Relaxed point defects in Hf4CO (P21/c)

Each is one defect in a periodic cell, named by the atoms that it adds and removes. Nearby atoms may have rearranged, and its site needn't be the most stable one. Unless it was free, the lattice is the bulk crystal's, which may come from another functional.

One interstitial H atom (C12HHf48O12), relaxed in PBEsol with the lattice free:
73
Lattice="-0.0059 -10.4 0.0015 -9.4861 5.1933 5.5591 9.2922 -20.7916 -16.6826" pbc="T T T"
Hf 6.092 -24.591 -14.798
Hf 6.096 -19.391 -14.797
C 7.737 -23.383 -13.901
C 7.743 -18.182 -13.901
Hf 6.187 -22.022 -13.007
Hf 6.197 -16.82 -13.009
Hf 4.536 -24.781 -12.013
Hf 4.541 -19.579 -12.013
Hf 1.348 -19.431 -12.021
O 2.989 -23.388 -11.127
C 6.189 -20.784 -11.123
O 2.996 -18.184 -11.128
C 6.192 -15.584 -11.124
Hf 4.645 -22.153 -10.234
Hf 1.448 -21.995 -10.236
Hf 4.645 -16.949 -10.228
Hf 1.448 -16.793 -10.234
Hf -0.202 -19.55 -9.244
Hf 2.992 -19.391 -9.234
Hf -0.204 -14.354 -9.242
Hf 2.992 -14.191 -9.232
O 1.446 -20.787 -8.345
C 4.641 -18.185 -8.345
O 1.445 -15.587 -8.342
C 4.641 -12.987 -8.347
Hf -0.101 -16.984 -7.453
Hf -0.095 -11.784 -7.457
Hf 3.094 -16.825 -7.444
Hf 3.101 -11.621 -7.447
Hf -1.754 -19.426 -6.459
Hf 1.444 -14.38 -6.451
Hf -1.753 -14.222 -6.454
Hf 1.449 -9.182 -6.455
O -0.105 -18.192 -5.56
C 3.095 -15.584 -5.566
O -0.098 -12.986 -5.56
C 3.094 -10.384 -5.562
Hf -1.649 -16.796 -4.674
Hf 1.551 -11.746 -4.662
Hf -1.645 -11.594 -4.674
Hf 1.55 -6.543 -4.668
Hf -3.296 -14.353 -3.681
Hf -0.099 -14.212 -3.676
Hf -3.299 -9.155 -3.68
Hf -0.101 -9.001 -3.671
O -1.653 -10.393 -2.781
C 1.536 -7.793 -2.78
O -1.655 -5.195 -2.778
H 1.547 -5.189 -2.783
Hf -3.2 -11.784 -1.89
Hf -0.008 -11.64 -1.882
Hf -3.199 -6.584 -1.892
Hf -0.03 -6.449 -1.871
Hf -1.655 -9.185 -0.892
Hf -4.848 -9.028 -0.901
Hf -1.647 -3.979 -0.894
Hf -4.847 -3.83 -0.903
C -0.009 -10.392 -0.001
O -3.201 -7.792 -0.002
C -0.01 -5.192 0.002
O -3.198 -2.592 -0.003
Hf -1.552 -6.555 0.897
Hf -4.746 -6.398 0.887
Hf -1.548 -1.353 0.897
Hf -4.748 -1.205 0.888
Hf -6.371 -9.134 1.866
Hf -6.393 -3.944 1.877
C -7.936 -7.79 2.775
O -4.748 -5.19 2.776
O -4.739 0.011 2.772
Hf -6.3 -6.582 3.667
Hf -6.302 -1.372 3.671
Hf -7.952 -3.837 4.658
